Relaxed surfaces of Ta3S2 (Aem2)

Miller indices refer to the conventional cell with roughly a = 7.5 Å, b = 17.2 Å, c = 5.6 Å. A slab's termination, or an adsorbate's site, needn't be the most stable one. Unless it was free, the lattice is the bulk crystal's, which may come from another functional.

A (011) slab (16 S and 24 Ta atoms), relaxed in r2SCAN with the first 14 atoms held:
40
Lattice="7.4972 0 0 0 9.1115 0 0 0 25.5063" pbc="T T F"
S 3.115 8.639 10.843
Ta 2.567 1.904 10.976
Ta 5.397 3.312 11.302
Ta 0.784 4.267 11.656
Ta 7.456 1.497 12.227
S 3.115 3.903 12.268
S 6.21 5.151 12.689
Ta 6.713 7.832 12.817
S 1.287 6.509 13.131
Ta 2.101 8.812 13.094
S 4.382 7.765 13.527
Ta 4.931 1.03 13.66
Ta 2.101 2.438 13.985
Ta 6.713 3.392 14.339
S 4.42 0.75 6.889
S 1.033 8.236 7.478
S 4.334 4.813 7.969
Ta 6.417 0.007 8.069
Ta 2.273 1.084 8.252
Ta 4.734 2.492 8.601
Ta 2.127 3.857 8.862
Ta 6.462 4.861 9.198
Ta 7.457 2.247 9.489
S 1.162 5.918 9.838
S 6.022 7.447 9.863
Ta 0.752 8.587 10.194
Ta 5.286 0.551 10.646
Ta 0.004 0.625 14.854
S 4.379 3.129 14.927
S 1.217 4.399 15.416
Ta 0.9 7.027 15.44
Ta 5.401 7.954 15.718
Ta 2.588 0.24 16.176
S 3.227 7.026 16.499
Ta 5.38 1.646 16.584
Ta 0.831 2.463 16.804
S 6.808 6.639 17.317
Ta 0.001 8.938 17.449
S 3.199 2.006 17.754
S 6.84 1.839 18.638
